Relaxed structures: amorphous Al34Hf31Zr22La13 oxynitride with 13% N

A learned potential made each cell by melting and quenching, and DFT then relaxed it at 0 K.

A cell of the glass, with its volume free (Al13Hf12La5N8O55Zr8), relaxed in r2SCAN+rVV10:
101
Lattice="10.8905 0 0 0 10.8905 0 0 0 10.8905" pbc="T T T"
La 8.03 9.014 0.027
Zr 10.179 4.9 0.084
O 8.081 4.793 0.28
O 9.817 7.095 0.324
Zr 4.351 9.213 0.436
Hf 9.471 1.416 0.634
O 0.551 1.32 0.685
O 7.417 2.043 0.897
O 3.344 4.823 0.936
Al 0.974 7.618 0.9
O 6.089 10.307 0.888
Al 5.937 1.127 1.156
O 2.548 10.614 1.241
O 2.705 7.817 1.474
La 2.51 2.519 1.581
Al 7.735 3.667 1.566
O 5.265 7.261 1.553
O 9.236 10.591 1.593
O 9.408 3.137 1.938
O 10.704 5.411 1.951
Al 9.574 6.922 2.21
O 6.299 4.2 2.321
Hf 3.685 6.12 2.434
N 8.099 8.174 2.402
N 0.219 8.131 2.574
O 5.201 1.518 2.675
O 4.407 9.537 2.664
Zr 2.129 9.612 2.981
Hf 6.115 8.291 3.159
Hf 9.648 9.556 3.267
O 1.384 3.437 3.476
Hf 10.298 4.115 3.585
O 3.935 4.26 3.589
O 8.984 5.828 3.614
O 2.119 6.101 3.653
O 0.459 10.593 3.651
Al 4.699 0.158 3.82
O 2.95 0.421 3.933
Hf 5.667 3.21 3.952
O 4.868 6.895 4.029
O 10.17 2.338 4.521
O 8.202 10.644 4.489
Al 2.448 4.491 4.603
O 5.702 9.798 4.624
N 7.591 3.262 4.802
O 2.389 8.536 4.852
Al 8.536 6.842 4.989
Zr 0.802 7.264 4.986
O 9.794 8.097 4.959
O 5.317 1.412 5.066
O 7.118 7.87 5.053
O 0.256 5.17 5.181
La 1.17 1.246 5.385
Hf 8.612 1.543 5.389
Al 7.194 9.593 5.52
Zr 3.95 7.409 5.74
O 2.782 3.166 5.922
O 5.362 3.935 6.072
N 2.696 5.796 6.176
O 10.119 0.267 6.285
Al 7.134 4.275 6.252
O 8.284 5.719 6.338
Hf 4.28 1.973 6.626
O 2.928 0.501 6.948
O 5.247 6.425 7.116
O 4.453 8.878 7.058
Hf 0.777 5.122 7.151
N 0.525 7.211 7.18
O 7.501 9.607 7.237
O 8.062 1.454 7.323
O 0.111 3.155 7.282
Hf 3.982 4.862 7.584
Al 3.931 10.264 7.915
O 7.371 4.173 8.029
Hf 9.286 10.764 8.032
O 5.181 0.692 8.137
Al 8.416 5.6 8.147
Zr 6.289 8.033 8.068
O 4.469 2.995 8.402
O 2.045 4.402 8.575
O 10.112 5.455 8.784
O 0.178 0.609 8.899
O 9.548 9.009 8.919
Zr 0.628 2.64 9.129
N 7.623 6.889 9.061
Hf 10.797 7.519 9.078
La 7.037 2.243 9.207
O 4.002 5.644 9.439
Al 4.047 1.404 9.469
N 3.464 10.34 9.673
O 8.488 0.441 9.916
O 2.406 1.851 9.859
N 5.58 8.354 9.918
O 9.673 2.936 10.027
Al 2.455 5.092 10.263
Zr 1.546 10.749 10.349
O 1.205 6.366 10.455
O 0.856 8.852 10.45
La 6.007 5.971 10.635
O 4.984 1.9 10.829
O 1.103 3.876 10.844

A cell of the glass, with its volume free (Al13Hf11La5N8O53Zr8), relaxed in r2SCAN+rVV10:
98
Lattice="10.8708 0 0 0 10.8708 0 0 0 10.8708" pbc="T T T"
Zr 9.714 0.803 0.08
La 1.86 5.942 0.066
O 10.642 9.972 0.072
Hf 4.259 8.938 0.199
O 0.587 1.844 0.256
Al 6.996 10.795 0.434
O 2.988 10.43 0.552
O 4.403 3.575 0.701
O 0.184 4.343 0.777
Al 9.146 4.472 0.947
O 8.03 9.323 0.9
O 2.809 7.788 1.227
O 8.02 1.151 1.262
O 7.478 4.869 1.463
O 5.347 7.973 1.738
O 10.36 7.926 1.849
O 5.806 10.7 1.773
La 1.31 9.746 2.038
Hf 0.506 2.824 2.223
O 10.334 1.028 2.432
N 2.466 2.174 2.369
O 9.332 3.401 2.385
O 2.522 5.323 2.438
Zr 6.961 8.796 2.587
Al 8.686 1.808 2.743
Zr 3.896 3.652 2.673
O 5.217 5.429 2.729
Hf 3.871 6.945 2.807
Al 6.993 5.496 3.039
O 3.538 9.992 3.226
N 7.743 7.132 3.33
Al 9.548 7.594 3.444
Hf 5.144 0.23 3.599
N 4.844 2.253 3.927
O 2.164 7.427 3.929
O 0.794 3.563 4.07
O 10.479 6.315 4.113
N 7.62 1.571 4.169
O 9.47 9.277 4.202
Hf 1.322 5.492 4.38
O 7.054 4.498 4.52
O 4.679 7.759 4.523
N 6.524 9.791 4.457
O 1.303 10.136 4.588
Al 6.429 2.826 4.671
O 3.321 4.47 4.81
La 2.342 1.73 4.867
Hf 2.997 8.957 4.997
Al 10.684 9.75 5.386
Hf 8.035 0.096 5.465
Hf 6.309 8.046 5.784
O 3.773 10.773 5.768
O 10.047 0.377 6.127
Al 4.424 4.569 6.147
O 5.767 3.251 6.337
O 7.935 6.833 6.275
O 1.227 5.621 6.418
Hf 7.307 4.984 6.6
O 7.933 9.235 6.637
O 10.6 8.584 6.676
O 1.082 2.494 6.783
O 8.445 3.286 6.844
N 5.376 6.001 6.78
N 2.672 8.256 6.886
O 7.23 0.807 7.232
Al 9.005 7.952 7.286
Al 0.188 1.107 7.436
O 3.653 3.632 7.478
N 5.428 8.872 7.457
O 1.484 0.014 7.824
Al 5.005 2.492 7.841
Hf 1.681 4.138 7.759
Zr 1.012 7.314 7.764
Zr 3.334 10.237 7.785
O 9.883 6.586 7.9
Hf 4.223 7.243 8.126
Zr 6.994 9.929 8.423
O 4.224 1.072 8.46
Zr 8.1 2.474 8.572
O 2.501 6.015 8.607
O 7.723 4.936 8.653
O 10.749 4.432 8.789
O 10.169 1.655 8.863
O 8.489 8.572 8.992
O 6.147 2.89 9.101
Al 9.351 5.455 9.066
O 3.367 8.846 9.295
O 1.919 3.465 9.678
O 7.934 0.507 9.776
O 0.545 7.563 9.816
Al 0.119 3.221 10.067
O 4.793 6.836 10.056
O 5.842 9.946 10.175
O 9.074 3.237 10.429
La 6.033 4.927 10.549
O 9.205 6.036 10.735
La 3.129 1.748 10.778
Zr 9.658 8.153 10.821

A cell of the glass, with its volume free (Al13Hf12La5N8O55Zr8), relaxed in r2SCAN+rVV10:
101
Lattice="10.8767 0 0 0 10.8767 0 0 0 10.8767" pbc="T T T"
Zr 10.36 1.419 0.031
O 4.106 1.278 0.069
O 6.997 5.847 0.208
Hf 1.157 8.818 0.603
O 9.685 5.649 0.668
Al 7.687 10.695 0.867
Zr 8.293 7.47 1.07
O 6.025 0.009 1.233
La 2.01 3.483 1.242
O 6.319 8.077 1.282
O 8.676 1.136 1.397
La 4.712 6.37 1.437
O 10.235 8.093 1.427
La 7.94 3.766 1.538
O 5.704 2.704 1.611
Al 4.734 1.122 1.847
O 0.291 2.057 1.786
O 1.763 7.223 1.803
O 8.198 9.585 2.155
Hf 10.82 6.402 2.444
O 1.819 9.841 2.359
N 3.324 2.209 2.724
O 0.472 4.498 2.729
O 3.436 4.977 2.828
Zr 6.023 9.426 2.806
O 8.695 6.335 2.912
O 6.227 4.99 3.097
O 4.353 8.087 3.222
N 4.542 10.838 3.295
Hf 8.944 0.343 3.452
N 8.753 2.574 3.584
Zr 4.647 3.621 3.599
Zr 2.456 0.526 3.652
Hf 2.219 8.271 3.742
Zr 10.668 2.914 3.863
O 0.369 0.944 4.08
O 0.707 7.016 4.204
O 6.718 7.987 4.231
Hf 7.368 6.012 4.445
N 7.231 10.707 4.371
O 9.652 9.701 4.734
O 6.177 2.494 4.812
Al 4.896 7.86 5.024
Hf 5.425 0.586 5.063
O 3.203 7.302 5.232
N 1.915 9.817 5.203
Al 7.919 2.64 5.351
O 10.789 4.291 5.397
O 3.328 1.062 5.48
O 3.844 3.859 5.466
O 8.063 4.456 5.538
La 2.039 5.414 5.609
Zr 7.96 9.018 5.642
O 5.673 6.343 5.696
O 9.349 1.39 5.767
O 8.633 7.001 5.854
N 5.144 9.499 5.945
Hf 0.187 10.675 5.873
Hf 9.576 5.314 6.703
Al 4.318 2.924 6.892
Zr 3.436 10.292 6.883
O 5.079 1.338 7.098
O 0.624 1.413 7.108
O 7.869 2.474 7.293
Al 5.263 5.816 7.281
O 0.375 6.38 7.334
O 10.774 9.328 7.408
Al 9.736 1.991 7.483
O 8.151 9.561 7.526
O 5.553 4.115 7.633
O 3.55 6.033 7.665
O 2.572 8.516 7.768
O 10.292 3.664 7.946
Al 0.898 7.966 7.937
O 2.874 3.247 7.97
Al 1.707 1.934 8.398
Al 7.149 3.668 8.372
La 6.765 0.347 8.461
N 8.261 5.189 8.506
O 2.67 0.495 8.571
O 5.853 6.917 8.561
N 4.843 9.899 8.842
O 9.574 0.814 8.85
Hf 4.067 8.069 9.024
Hf 9.609 9.496 9.181
Hf 2.957 4.967 9.267
Al 7.347 6.484 9.427
O 0.411 8.116 9.625
O 6.539 2.693 9.742
Hf 10.054 4.763 9.748
O 8.54 7.725 9.875
Al 3.647 10.774 9.912
O 1.125 2.225 10.03
O 1.184 4.971 10.024
O 7.954 10.171 10.178
O 3.513 6.627 10.32
O 9.301 3.177 10.559
O 2.958 9.285 10.594
O 4.051 4.064 10.652
Al 5.158 2.735 10.775
O 10.735 10.301 10.815

A cell of the glass, with its volume free (Al12Hf12La4N8O54Zr9), relaxed in r2SCAN+rVV10:
99
Lattice="10.8088 0 0 0 10.8088 0 0 0 10.8088" pbc="T T T"
O 7.802 0.529 0.031
O 0.674 4.204 0.05
N 9.281 5.505 0.259
O 7.36 8.609 0.894
O 6.853 5.998 1.042
O 1.844 6.692 1.092
O 5.322 10.523 1.245
O 4.67 4.47 1.271
Al 8.704 1.157 1.394
O 9.234 2.831 1.438
La 2.374 3.309 1.383
O 1.977 0.735 1.494
O 4.415 7.96 1.496
Hf 3.385 10.054 1.55
O 10.157 0.127 1.713
Zr 8.616 5.002 2.208
Hf 6.202 7.423 2.353
Al 1.472 7.383 2.647
O 4.871 2.149 2.67
O 2.309 8.871 2.741
Al 0.689 0.716 2.765
N 7.685 0.757 2.818
O 10.635 7.914 2.957
Zr 5.155 4.043 3.21
O 10.321 5.13 3.186
Zr 5.709 0.487 3.262
La 8.846 9.438 3.386
O 0.627 2.297 3.467
N 7.368 3.925 3.51
N 8.14 6.773 3.51
O 3.111 4.115 3.588
O 5.481 6.106 3.637
O 3.79 10.667 3.575
O 6.293 9.046 3.821
O 1.706 6.535 4.195
O 1.008 10.477 4.153
Hf 8.122 2.112 4.274
Al 2.63 9.639 4.367
Hf 10.184 6.631 4.47
O 9.537 0.625 4.793
Al 2.216 4.919 4.804
O 3.805 8.278 4.931
Zr 7.115 5.606 4.991
O 6.432 1.476 5.119
Al 0.187 2.534 5.149
O 0.759 4.2 5.445
Al 5.524 8.484 5.374
O 5.635 4.12 5.451
O 9.706 8.637 5.58
O 9.308 3.05 5.773
O 8.929 5.855 6.04
Hf 0.084 10.396 6.032
O 2.045 9.529 6.12
O 6.089 6.938 6.175
O 3.006 5.432 6.329
Zr 2.477 7.454 6.259
O 0.485 6.771 6.419
N 0.481 1.519 6.73
Hf 5.689 2.62 6.736
N 5.762 9.445 6.885
Hf 10.425 4.844 7.101
O 8.744 10.657 7.334
O 4.185 1.559 7.403
Zr 9.237 1.794 7.61
Zr 9.699 7.97 7.613
O 3.707 7.683 7.794
Al 7.213 9.928 7.847
O 7.163 2.073 7.967
O 0.21 9.409 7.984
O 1.338 3.9 8.058
O 4.865 3.89 8.179
Hf 5.88 7.339 8.206
La 3.906 10.122 8.153
O 9.28 3.801 8.317
Al 1.098 2.131 8.393
Hf 3.047 5.04 8.386
O 10.182 6.25 8.604
N 7.82 8.273 8.552
Al 3.866 2.349 9.064
O 2.412 1.276 9.206
O 6.946 5.891 9.213
O 6.255 10.757 9.164
O 1.991 6.479 9.321
N 10.358 1.669 9.402
O 4.548 6.05 9.534
Al 6.816 1.627 9.763
O 5.248 8.571 9.835
O 3.208 3.759 9.963
O 5.196 2.181 10.178
O 7.445 3.271 10.343
Zr 5.7 4.395 10.318
La 0.319 10.284 10.275
Hf 9.596 3.517 10.358
Hf 8.12 7.085 10.419
Hf 0.332 6.264 10.527
O 10.098 8.07 10.481
O 2.656 9.344 10.536
Zr 3.513 7.449 10.572
Al 6.436 9.877 10.771

A cell of the glass, with its volume free (Al13Hf11La5N8O53Zr8), relaxed in r2SCAN+rVV10:
98
Lattice="10.6601 0 0 0 10.6601 0 0 0 10.6601" pbc="T T T"
Hf 5.315 0.694 0.307
O 1.306 6.379 0.61
O 5.827 4.937 0.758
O 6.035 8.996 0.885
Al 7.838 9.506 0.881
O 7.52 3.174 1.007
O 9.508 5.077 1.033
O 4.842 2.619 1.172
N 1.062 0.847 1.255
Al 8.323 1.672 1.604
O 3.99 0.182 1.747
La 3.462 5.644 1.709
O 1.92 3.412 1.778
Hf 2.271 9.858 1.816
O 8.987 10.618 1.753
O 6.568 0.974 2.101
Al 6.139 3.635 2.095
O 7.907 8.082 2.133
O 2.737 7.956 2.427
Al 6.161 8.064 2.413
Zr 3.348 2.233 2.885
O 0.271 8.957 2.857
La 10.53 4.393 2.956
O 5.318 6.663 2.979
O 9.22 2.366 3.091
Al 9.336 8.141 3.128
O 4.629 3.984 3.159
O 1.885 5.515 3.492
O 2.196 0.239 3.612
Al 5.826 0.316 3.59
O 7.024 4.239 3.592
O 5.594 9.218 3.574
La 10.501 0.517 3.755
N 10.013 6.62 3.918
Zr 1.417 7.422 3.877
Al 5.658 5.302 4.173
O 4.466 1.186 4.313
O 2.313 3.014 4.379
O 7.155 0.739 4.64
O 8.671 8.832 4.641
O 2.863 8.703 5.074
O 6.632 6.679 5.177
Hf 4.851 7.957 5.156
La 7.924 2.793 5.305
O 4.256 5.657 5.252
Zr 2.962 0.141 5.55
Zr 2.363 4.643 5.49
O 1.642 6.565 5.731
Hf 8.968 6.956 5.693
O 1.249 1.164 5.772
O 9.35 0.491 5.893
Hf 7.631 9.982 6.005
N 5.547 9.581 6.137
O 5.974 3.556 6.314
O 0.465 4.273 6.323
O 8.504 5.145 6.501
O 4.191 7.474 7.121
O 10.325 7.63 7.056
Zr 2.192 7.844 7.112
O 7.784 8.134 7.128
Hf 0.105 0.68 7.331
O 4.071 1.014 7.311
N 1.914 9.878 7.325
O 3.031 3.975 7.405
La 6.203 6.019 7.438
O 7.025 0.673 7.608
Hf 4.762 2.923 7.64
O 9.411 2.318 7.739
Al 5.409 10.479 7.702
Hf 9.873 4.329 7.899
O 9.71 10.074 8.526
O 2.084 6.561 8.746
Zr 9.048 8.022 8.719
O 5.197 4.536 8.794
Al 2.346 4.787 8.862
O 7.933 3.904 9.039
Hf 2.756 10.511 9.09
O 0.993 1.126 9.163
Hf 7.902 1.82 9.167
N 9.41 6.058 9.25
N 4.786 9.836 9.313
O 5.777 2.223 9.435
N 0.723 4.079 9.435
O 6.803 7.15 9.602
O 3.373 1.525 10.073
Al 5.37 8.207 10.065
O 3.222 4.149 10.265
Al 2.254 7.506 10.301
O 7.281 0.234 10.395
Al 4.964 3.711 10.359
Al 0.045 5.514 10.435
N 1.76 9.261 10.405
O 9.359 1.734 10.591
Hf 1.673 2.509 10.632
Zr 7.809 5.17 10.565
O 3.979 7.272 10.578
O 9.188 8.787 10.626
Zr 10.414 10.561 10.619

A cell of the glass, with its volume free (Al13Hf12La5N8O55Zr8), relaxed in r2SCAN+rVV10:
101
Lattice="10.7884 0 0 0 10.7884 0 0 0 10.7884" pbc="T T T"
Al 9.413 0.94 0.104
O 1.51 7.91 0.122
Zr 8.149 6.29 0.233
N 4.848 8.654 0.228
O 7.962 2.159 0.399
O 2.085 2.34 0.409
N 8.189 8.339 0.744
Zr 10.292 8.962 0.746
O 4.552 1.28 0.861
O 10.227 6.695 0.915
Al 0.788 3.376 0.987
O 6.542 10.63 0.993
O 10.315 2.233 1.2
O 6.36 5.831 1.239
Al 5.575 4.238 1.306
O 3.883 4.861 1.422
Zr 4.643 6.954 1.463
O 9.232 10.566 1.538
Al 3.08 1.709 1.69
Al 8.796 2.932 1.673
O 8.847 4.687 1.682
Hf 4.645 10.141 1.78
Al 7.703 9.682 1.972
O 3.427 8.467 2.347
O 2.738 0.203 2.532
O 0.873 4.163 2.583
O 6.058 8.745 2.647
O 0.389 8.857 2.558
O 6.299 3.456 2.712
Hf 10.317 5.853 2.782
O 3.365 2.791 3.078
Al 1.923 8.249 3.144
O 8.593 2.311 3.313
O 1.461 6.532 3.329
O 4.326 6.265 3.473
N 5.112 0.393 3.639
Zr 2.771 4.83 3.619
O 7.923 10.182 3.693
Al 7.665 3.788 3.929
O 9.22 7.221 3.851
Zr 5.164 2.373 4.157
O 9.211 4.74 4.239
Hf 3.171 0.158 4.615
Al 7.986 0.99 4.552
Zr 6.123 9.422 4.595
O 2.005 9.225 4.689
La 10.174 9.293 4.673
La 10.678 2.79 4.841
O 6.829 5.048 4.856
Al 8.153 6.291 4.946
O 7.04 2.513 5.127
O 4.269 4.108 5.096
O 6.727 7.543 5.189
O 9.573 0.753 5.307
O 1.86 1.498 5.361
N 1.599 4.367 5.432
Zr 5.104 6.155 5.379
O 7 0.067 5.892
N 4.403 9.632 5.859
O 4.344 1.518 5.969
N 3.189 6.572 6.026
O 0.669 7.619 6.27
Al 1.453 5.955 6.383
Hf 2.927 3.002 6.477
O 8.569 6.053 6.625
Hf 2.844 8.387 6.582
O 9.344 8.971 6.902
O 9.381 3.17 7.023
La 6.874 3.864 7.328
O 5.661 5.887 7.37
Hf 5.57 10.711 7.394
La 8.847 0.52 7.654
Al 0.172 8.717 7.719
O 0.593 10.472 7.682
O 4.281 3.544 7.833
O 1.014 5.417 8.045
Zr 8.332 7.418 7.965
O 6.973 9.304 7.973
O 1.658 2.663 8.141
O 6.659 1.703 8.181
O 4.301 8.345 8.173
O 1.745 8.075 8.381
Hf 10.422 3.862 8.552
Al 5.196 6.882 8.745
Hf 1.216 0.866 9.172
O 10.042 8.056 9.163
N 9.282 5.462 9.327
O 10.145 1.984 9.383
O 5.352 10.716 9.371
N 6.88 7.132 9.476
O 2.757 10.577 9.663
O 8.142 0.048 9.832
La 3.336 4.084 9.783
Hf 0.487 6.485 9.793
O 3.942 6.396 9.948
Hf 3.105 8.662 9.868
Hf 6.723 9.195 10.089
Hf 6.257 1.467 10.368
O 5.637 3.457 10.514
O 0.875 4.549 10.466
O 0.071 10.612 10.454
